Relaxed structures from a DFT study of randomly placed interstitial O atoms in NbSi2 (P6222); 3.2 per 100 lattice sites

They can include metastable forms, forms that only their symmetry keeps from distorting, and reference structures, such as a clean host or a free molecule. Many lattices were held, and may come from another functional. Learned potentials proposed many of the starting structures, and made any amorphous part.

A periodic cell (63 Nb, 6 O and 126 Si atoms), relaxed in PBEsol with the lattice free:
195
Lattice="-11.9606 4.1444 0.0106 2.4059 4.1501 -13.2875 -7.1964 -12.5083 -6.6583" pbc="T T T"
Nb -5.99 -6.277 -18.858
Nb -10.792 -6.289 -18.808
Si -13.11 -4.857 -18.802
Si -8.382 -4.915 -18.844
Si -15.556 -3.497 -18.834
O -6.506 -3.075 -17.699
Nb -7.18 -8.374 -16.619
Si -9.582 -7.055 -16.596
Si -4.781 -6.959 -16.616
Si -7.219 -5.607 -16.621
Si -11.975 -5.539 -16.592
Nb -14.365 -4.196 -16.589
Nb -9.579 -4.21 -16.604
Nb -4.815 -4.187 -16.595
Si -11.966 -2.884 -16.61
Si -14.384 -1.429 -16.598
Si -9.608 -1.353 -16.622
Si -4.795 -1.286 -16.594
Nb -11.976 -0.028 -16.613
Nb -7.195 -0.042 -16.615
Si -7.445 -2.729 -16.318
Si -2.667 -2.688 -16.346
Si -8.431 -9.013 -14.407
Si -10.731 -7.699 -14.387
Si -5.928 -7.688 -14.415
Nb -13.167 -6.284 -14.38
Nb -8.383 -6.286 -14.393
Nb -3.613 -6.252 -14.39
Si -10.835 -4.866 -14.389
Si -6.09 -4.838 -14.4
Si -13.104 -3.538 -14.392
Nb -10.782 -2.107 -14.406
Nb -5.974 -2.104 -14.35
Nb -1.2 -2.102 -14.363
Si -13.233 -0.689 -14.403
Si -8.43 -0.684 -14.371
Si -3.648 -0.67 -14.355
Si -10.73 0.628 -14.39
Si -5.928 0.614 -14.36
Nb -8.381 2.069 -14.391
Nb -3.547 2.053 -14.369
Si -10.832 3.48 -14.397
Si -8.38 4.867 -14.379
Si -15.567 -4.798 -14.289
Si -8.395 -3.597 -14.275
Si -3.612 -3.578 -14.298
Si -1.167 0.582 -14.294
Si -5.7 3.627 -14.09
Si 0.94 3.624 -12.437
Si -10.747 -9.018 -12.199
Si -5.942 -8.987 -12.201
Si -13.213 -7.703 -12.178
Si -8.442 -7.693 -12.192
Nb -15.544 -6.278 -12.172
Nb -10.778 -6.283 -12.189
Nb -5.997 -6.267 -12.192
Si -13.107 -4.866 -12.183
Si -3.565 -4.863 -12.167
Si -15.613 -3.51 -12.152
Si -10.812 -3.532 -12.182
Si -6.048 -3.53 -12.163
Nb -13.163 -2.123 -12.202
Nb -8.379 -2.107 -12.159
Nb -3.603 -2.105 -12.161
Si -10.706 -0.703 -12.201
Si -5.928 -0.696 -12.157
Si -13.229 0.611 -12.188
Si -8.402 0.64 -12.201
Nb -10.749 2.05 -12.196
Nb -1.239 2.057 -12.171
Si -8.303 3.493 -12.183
Si -10.832 4.76 -12.171
Si -1.293 4.828 -12.157
Si -8.336 -4.893 -12.14
Si -1.16 -0.71 -12.148
Si -3.652 0.645 -12.149
Nb -5.974 2.052 -12.126
Si -3.542 3.474 -12.139
Si -6.085 4.885 -12.061
Nb -8.401 6.228 -12.144
O 1.762 3.053 -11.068
Nb -11.983 -0.033 -10.056
Si -7.184 -11.151 -10.02
Si -9.617 -9.681 -10.026
Nb -11.98 -8.363 -9.962
Nb -7.185 -8.355 -9.999
Si -14.353 -7.031 -9.974
Si -9.582 -7.03 -9.982
Si -4.805 -7.024 -9.989
Si -16.771 -5.527 -10.011
Si -11.963 -5.54 -9.975
Si -7.164 -5.519 -9.965
Nb -14.355 -4.211 -9.995
Nb -9.574 -4.182 -9.958
Nb -4.792 -4.189 -9.967
Si -11.971 -2.888 -10.022
Si -7.168 -2.86 -9.962
Si -2.395 -2.869 -9.985
Si -14.385 -1.385 -10.025
Si -4.776 -1.353 -9.956
Si -9.573 -1.34 -9.969
Nb -7.164 -0.018 -9.961
Nb -2.388 -0.027 -9.956
Si -9.505 1.289 -10.025
Si -11.956 2.811 -9.989
Si -4.773 1.302 -9.943
Si -0.011 1.287 -9.949
Si -7.159 2.811 -9.938
Si -2.38 2.808 -9.943
Nb -9.555 4.101 -9.938
Nb -4.775 4.149 -9.936
Si -7.164 5.443 -9.906
Si -9.304 6.804 -9.671
Si -10.791 1.104 -7.994
Si -8.471 -9.078 -7.881
Si -15.621 -4.949 -7.866
Nb -10.751 -2.262 -7.855
Si -13.246 -0.813 -7.913
Nb -10.786 -10.444 -7.783
Nb -5.991 -10.419 -7.799
Si -15.502 -7.694 -7.759
Si -5.9 -7.701 -7.773
Nb -13.146 -6.301 -7.75
Nb -8.354 -6.283 -7.783
Si -10.797 -4.934 -7.753
Si -6.019 -4.864 -7.756
Si -13.071 -3.578 -7.805
Si -8.295 -3.539 -7.767
Si -3.504 -3.52 -7.759
Nb -15.551 -2.123 -7.807
Nb -1.209 -2.06 -7.797
Si -1.158 0.685 -7.754
Si -13.22 -9.029 -7.746
Si -10.702 -7.708 -7.747
Nb -5.938 -2.121 -7.738
Si -8.261 -0.741 -7.742
Si -3.632 -0.676 -7.742
Si -5.914 0.648 -7.747
Nb -8.352 2.07 -7.743
Nb -3.578 2.069 -7.742
Nb 1.193 2.096 -7.718
Si -6.01 3.477 -7.726
Si -10.827 3.591 -7.702
Si -8.306 4.795 -7.705
O -10.713 -0.335 -7.122
Si -12.999 0.474 -5.851
Si -8.172 -7.833 -5.814
Si -15.312 -3.678 -5.823
Nb -5.907 -6.259 -5.55
Si -8.284 -4.839 -5.565
Si -3.554 -4.845 -5.579
Si -10.799 -3.528 -5.573
Nb -13.138 -2.132 -5.576
Nb -8.355 -2.126 -5.555
Si -1.127 -0.618 -5.554
Si -5.953 -9.083 -5.547
Si -13.221 -7.704 -5.538
Nb -15.556 -6.28 -5.547
Nb -10.739 -6.293 -5.525
Si -13.063 -4.895 -5.538
Si -6.011 -3.532 -5.535
Nb -3.556 -2.081 -5.529
Si -5.928 -0.68 -5.54
Si -8.428 0.641 -5.538
Si -3.638 0.659 -5.546
Nb -5.996 2.049 -5.521
Nb -1.193 2.093 -5.544
Nb -10.711 2.179 -5.485
Si -8.306 3.488 -5.512
Si -10.799 4.852 -5.51
Si -10.626 -0.578 -5.45
O -16.122 -3.106 -4.432
O -13.671 1.13 -4.434
Si -9.817 -1.586 -3.51
Nb -4.794 -4.143 -3.298
Si -12.023 -2.883 -3.31
Si -7.168 -2.854 -3.313
Si -14.35 -1.392 -3.298
Si -4.833 -1.303 -3.336
Nb -11.991 0.019 -3.325
Nb -7.199 -0.025 -3.317
Nb -2.419 0.045 -3.327
Si -4.811 1.327 -3.324
Si -9.591 1.413 -3.284
Si -7.178 2.827 -3.297
Si -11.956 2.887 -3.296
Nb -9.57 4.169 -3.305
Si -2.659 -2.654 -3.068
O -8.94 -1.073 -2.165
Si -1.109 0.72 -1.205
Nb -1.199 -2.077 -1.106
Si -3.664 -0.653 -1.1
Si -5.906 0.687 -1.11
Nb -8.392 2.091 -1.06
Si -10.832 3.508 -1.075

A periodic cell (63 Nb, 6 O and 126 Si atoms), relaxed in PBEsol with the lattice free:
195
Lattice="-2.4177 4.1683 13.2837 11.991 -4.1473 6.6174 7.2055 12.4748 0.0008" pbc="T T T"
Si 1.148 0.661 1.112
Nb 3.627 2.063 1.12
Si 3.554 4.798 1.109
Nb 6.011 6.237 1.112
Si 5.964 8.99 1.114
Nb 8.407 10.397 1.106
Si 7.147 2.885 3.219
Si 4.765 -1.427 3.304
Nb 2.394 -0.015 3.324
Nb 7.185 -0.007 3.32
Si 0.001 1.316 3.319
Si 2.363 2.858 3.306
Nb 4.789 4.178 3.317
Nb 9.592 4.209 3.298
Si 2.427 5.488 3.303
Si 7.204 5.492 3.323
Si 4.817 7.015 3.313
Si 9.599 6.989 3.316
Nb 7.213 8.308 3.326
Si 9.604 9.637 3.304
Si 4.828 9.651 3.318
Si 7.199 11.138 3.31
Si 4.518 1.491 3.582
Si 8.343 3.258 5.297
Nb 8.377 -2.071 5.511
Si 10.731 -0.666 5.503
Si 5.894 -0.649 5.503
Nb 1.209 2.061 5.531
Nb 5.996 2.089 5.548
Nb 10.811 2.063 5.526
Si 13.153 3.518 5.528
Si 6.022 4.832 5.53
Si 10.886 4.858 5.485
Nb 3.699 6.197 5.543
Nb 8.415 6.236 5.534
Nb 13.215 6.245 5.527
Si 15.558 7.641 5.499
Si 5.981 7.672 5.542
Si 10.756 7.665 5.519
Si 3.744 9.009 5.519
Si 8.466 8.981 5.515
Si 13.25 8.981 5.514
Nb 6.023 10.404 5.535
Nb 10.788 10.394 5.529
Si 8.339 11.806 5.53
Si 6.065 13.145 5.532
Si 3.577 0.594 5.631
Si 8.385 0.598 5.618
Si 3.549 3.486 5.554
Si 1.249 4.722 5.556
O 8.468 4.174 6.715
Nb 10.793 -2.073 7.723
Si 13.253 -0.669 7.723
Si 5.93 0.666 7.741
Si 10.722 0.654 7.711
Nb 8.402 2.101 7.739
Nb 13.208 2.071 7.694
Si 5.943 3.487 7.738
Si 15.65 3.505 7.738
Si 10.866 3.577 7.667
Si 13.137 4.828 7.747
Nb 15.592 6.243 7.74
Nb 10.829 6.296 7.734
Si 8.462 7.736 7.725
Si 13.262 7.682 7.719
Si 18.059 7.661 7.717
Si 5.962 9 7.75
Si 10.759 9.017 7.727
Si 15.578 8.973 7.684
Nb 8.4 10.412 7.739
Nb 13.203 10.422 7.709
Si 8.335 13.137 7.749
Si 8.441 -0.676 7.752
Nb 3.585 2.073 7.755
Si 1.232 3.447 7.758
Si 3.525 4.821 7.783
Nb 5.993 6.263 7.76
Si 3.66 7.682 7.757
Nb 3.644 10.429 7.782
Si 6.053 11.818 7.753
Si 10.839 11.791 7.77
Nb 5.991 14.552 7.754
Nb 1.15 6.109 7.862
Si 8.382 5.234 8.029
Si 11.721 2.59 9.695
Si 14.492 9.684 9.825
Si 9.61 -1.325 9.941
Nb 7.188 0.017 9.934
Nb 11.985 -0.006 9.93
Si 4.781 1.334 9.944
Si 9.539 1.308 9.946
Si 2.357 2.813 9.931
Si 7.156 2.86 9.882
Nb 14.438 4.198 9.914
Si 11.993 5.651 9.949
Si 14.427 7.068 9.93
Nb 16.812 8.338 9.918
Nb 11.987 8.363 9.918
Si 9.584 9.673 9.95
Si 11.995 11.182 9.931
Nb -0.014 4.159 9.976
Nb 4.785 4.154 9.967
Nb 9.596 4.162 9.962
Si 2.403 5.46 10.002
Si 7.09 5.499 10.04
Si 4.785 7.005 9.966
Si 9.591 7.047 9.956
Nb 2.385 8.314 9.983
Nb 7.189 8.33 9.956
Si 4.808 9.636 9.974
Si 7.193 11.15 9.96
Nb 4.803 12.472 9.978
Nb 9.586 12.482 9.957
Si 7.186 13.797 9.963
O 12.608 3.329 10.96
Si 13.231 9.377 11.881
Si 8.284 3.407 12.046
Nb 5.98 2.084 12.136
Si 3.489 3.423 12.073
Si 10.683 4.981 12.133
Nb 8.369 6.283 12.131
Nb 13.171 6.527 12.1
Nb 15.605 10.423 12.136
Si 10.745 -0.649 12.16
Si 8.446 0.661 12.152
Nb 10.759 2.082 12.155
Si -1.272 3.498 12.18
Si 1.252 4.817 12.196
Si 6.055 4.8 12.204
Nb 3.603 6.248 12.151
Si 1.14 7.642 12.197
Si 5.934 7.667 12.174
Si 10.674 7.726 12.16
Si 15.621 7.673 12.153
Si 3.644 9.007 12.174
Si 8.417 9.031 12.159
Nb 5.987 10.41 12.177
Nb 10.757 10.454 12.15
Si 3.569 11.839 12.226
Si 8.325 11.831 12.17
Si 13.127 11.882 12.172
Si 6.037 13.151 12.18
Si 10.824 13.151 12.159
Nb 8.378 14.554 12.162
Si 13.513 3.115 12.342
O 13.167 4.643 12.872
O 13.088 8.383 13.286
Si 3.827 4.686 14.111
Si 8.633 4.661 14.063
Si 3.642 7.696 14.34
Si 8.435 -0.67 14.376
Si 5.925 0.654 14.367
Si 10.724 0.656 14.367
Nb 3.59 2.076 14.371
Nb 8.391 2.075 14.351
Si 1.179 3.443 14.382
Si 6.021 3.403 14.392
Si 10.869 3.468 14.365
Nb 6.058 6.25 14.374
Nb 10.769 6.263 14.399
Si 8.443 7.719 14.357
Si 5.935 8.997 14.377
Si 10.703 9.016 14.401
Si 15.611 9.027 14.376
Nb 8.38 10.418 14.381
Nb 13.18 10.395 14.373
Si 6.033 11.821 14.392
Si 10.837 11.809 14.383
Si 8.327 13.14 14.379
Si 12.99 4.775 14.576
Si 13.253 7.328 14.647
O 7.851 5.285 15.426
O 3.035 5.252 15.502
Si 9.58 1.327 16.581
Si 7.162 2.769 16.595
Si 11.962 2.844 16.626
Nb 9.565 4.179 16.583
Si 9.584 7.056 16.612
Nb 11.988 8.337 16.622
Si 14.387 9.629 16.581
Si 9.592 9.679 16.59
Si 11.991 11.143 16.588
Si 16.787 11.16 16.589
Nb 9.583 12.48 16.587
Nb 14.379 12.471 16.57
Si 11.979 13.79 16.596
Si 11.916 5.537 16.694
Si 14.466 6.994 16.71
Si 6.944 5.595 16.827
Si 8.42 0.676 18.791
Nb 10.769 2.092 18.8
Si 10.801 4.814 18.813
Nb 13.185 6.243 18.835
Si 13.242 8.995 18.818
Nb 15.583 10.412 18.796

A periodic cell (63 Nb, 6 O and 126 Si atoms), relaxed in PBEsol with the lattice free:
195
Lattice="-4.7697 0.001 13.2752 11.9983 -4.1532 6.6646 7.1944 12.4711 0.0157" pbc="T T T"
Si 1.175 0.699 1.149
Nb 3.613 2.083 1.124
Si 3.563 4.826 1.12
Si 5.956 8.965 1.135
Nb 8.409 10.41 1.166
Si 4.79 -1.323 3.337
Nb 2.398 -0.005 3.343
Si 0.017 1.306 3.326
Si 4.803 1.323 3.327
Si 2.417 2.833 3.329
Si 7.188 2.86 3.308
Nb 4.809 4.162 3.328
Nb 9.592 4.156 3.343
Si 2.42 5.484 3.318
Si 7.202 5.504 3.339
Si 4.81 6.995 3.322
Nb 7.202 8.318 3.347
Nb 11.996 8.321 3.345
Si 4.827 9.661 3.307
Si 9.586 6.985 3.351
Si 9.568 9.653 3.395
Si 7.197 11.136 3.363
Si 8.408 1.015 5.252
Si 3.672 9.053 5.442
Nb 8.42 -2.083 5.544
Si 1.162 -0.683 5.549
Si 5.919 -0.657 5.531
Si 3.659 0.651 5.545
Nb 1.252 2.04 5.538
Nb 5.972 2.106 5.529
Nb 10.801 2.091 5.538
Si 3.565 3.483 5.534
Si 1.307 4.812 5.521
Si 6.042 4.828 5.533
Nb 3.619 6.226 5.513
Si 5.919 7.675 5.546
Si 10.825 -0.679 5.571
Si -1.129 0.619 5.559
Si 8.336 3.537 5.554
Si 13.158 3.503 5.571
Si 10.858 4.823 5.558
Nb 8.382 6.242 5.572
Nb 13.219 6.228 5.556
Si 10.737 7.65 5.551
Si 8.431 8.974 5.575
Si 13.194 9.025 5.562
Nb 5.978 10.41 5.563
Nb 10.793 10.394 5.562
Si 15.835 7.798 5.805
O 8.342 0.046 6.635
Si 3.339 7.794 7.492
Si 6.088 3.467 7.739
Si 3.555 4.772 7.732
Nb 6.063 6.224 7.71
Nb 3.56 10.426 7.723
Nb 5.974 -2.101 7.766
Nb 10.803 -2.089 7.776
Si 3.646 -0.673 7.757
Si 13.278 -0.66 7.789
Si 1.164 0.666 7.757
Si 5.918 0.656 7.762
Si 10.836 0.688 7.759
Nb -1.17 2.104 7.756
Nb 3.601 2.059 7.752
Nb 8.416 2.05 7.757
Nb 13.212 2.088 7.776
Si 1.298 3.484 7.771
Si 10.869 3.485 7.764
Si 15.667 3.489 7.785
Si 8.372 4.791 7.759
Si 13.154 4.824 7.765
Nb 1.222 6.236 7.757
Nb 10.807 6.235 7.752
Nb 15.608 6.231 7.802
Si 8.464 7.65 7.776
Si 13.263 7.638 7.754
Si 18.076 7.655 7.831
Si 10.748 8.968 7.754
Si 6.008 9.055 7.765
Nb 8.383 10.389 7.786
Si 6.067 11.837 7.776
Si 15.51 8.974 7.861
Si 8.395 -0.962 7.98
O 4.288 7.424 8.883
Si 4.889 9.873 9.934
Si 7.194 -2.831 9.981
Si 4.793 -1.34 9.961
Si 9.616 -1.323 9.979
Nb 2.406 0 9.968
Nb 7.197 -0.018 9.996
Nb 12.029 -0.009 9.965
Nb -2.374 0.058 9.966
Si 4.799 1.26 9.974
Si 9.621 1.266 9.975
Si 0.026 1.358 9.962
Si 2.408 2.785 9.97
Si 7.24 2.766 9.973
Si 12.007 2.81 9.977
Nb 4.825 3.975 9.969
Nb 0.031 4.146 10.011
Nb 9.611 4.091 9.968
Nb 14.397 4.162 9.969
Si 2.368 5.434 9.993
Si 7.278 5.419 9.961
Si 11.998 5.469 9.955
Si 4.829 6.315 9.974
Si 9.609 6.97 9.968
Si 14.397 6.984 9.977
Nb 2.421 8.287 9.989
Nb 7.218 8.329 9.965
Nb 12 8.309 9.959
Nb 16.803 8.326 10.017
Si 9.621 9.634 9.958
Si 7.232 11.186 10.006
O 5.348 7.419 11.078
Si 10.842 -0.986 11.973
Si 8.502 9.031 12.145
Si 13.261 9.041 12.119
Nb 3.614 -2.089 12.173
Nb 8.418 -2.076 12.18
Si 5.942 -0.677 12.176
Si 1.186 -0.645 12.195
Si -1.101 0.688 12.183
Si 3.658 0.654 12.19
Si 8.405 0.675 12.198
Nb 10.819 2.046 12.191
Nb 1.217 2.079 12.183
Nb 6.026 2.053 12.189
Si -1.226 3.499 12.198
Si 3.547 3.482 12.206
Si 8.371 3.464 12.185
Si 13.136 3.472 12.165
Si 1.277 4.812 12.201
Si 6.082 4.762 12.211
Si 10.858 4.792 12.16
Nb 3.593 6.232 12.244
Nb 8.428 6.21 12.186
Nb 13.187 6.221 12.153
Si 10.747 7.65 12.155
Si 1.174 7.658 12.191
Si 15.502 7.68 12.2
Si 3.609 9.046 12.216
Nb 6.038 10.413 12.225
Si 3.65 11.883 12.311
Si 6.314 7.774 12.455
O 10.89 0.011 13.334
Si 12.929 7.786 14.145
Nb 10.776 6.213 14.35
Si 8.43 7.713 14.325
Si 8.418 -3.418 14.395
Nb 5.997 -2.089 14.408
Si 3.666 -0.667 14.378
Si 8.4 -0.68 14.411
Si -1.112 -0.639 14.413
Si 5.98 0.644 14.37
Si 1.176 0.674 14.391
Nb 3.622 2.078 14.387
Nb 8.403 2.074 14.42
Si 1.269 3.489 14.395
Si 6.046 3.473 14.401
Si 10.851 3.522 14.377
Si 3.576 4.811 14.412
Si 8.333 4.791 14.39
Si 13.098 4.803 14.395
Nb 1.251 6.235 14.386
Nb 6.02 6.216 14.432
Si 3.702 7.665 14.415
Si 10.689 8.983 14.434
Nb 8.402 10.398 14.402
Si 5.925 9.042 14.493
Si 10.782 1.001 14.703
O 13.771 7.2 15.504
Si 9.346 6.779 16.354
Si 4.899 1.336 16.51
Si 7.238 -2.745 16.622
Si 4.815 -1.287 16.627
Si 9.629 -1.275 16.622
Nb 2.415 -0.011 16.569
Nb 7.221 0.006 16.624
Si 7.216 2.845 16.619
Nb 9.614 4.109 16.611
Si 12.021 5.442 16.641
Si 7.187 5.453 16.641
Nb 12.018 8.331 16.639
Si 9.604 9.702 16.638
Si 9.536 1.339 16.741
Si 12.03 2.849 16.652
Si 14.664 6.876 16.908
O 10.266 7.183 17.714
Si 6.16 -3.489 18.817
Nb 8.437 -2.054 18.855
Si 8.463 0.656 18.883
Nb 10.84 2.082 18.859
Si 10.883 4.785 18.863
Nb 13.259 6.228 18.891
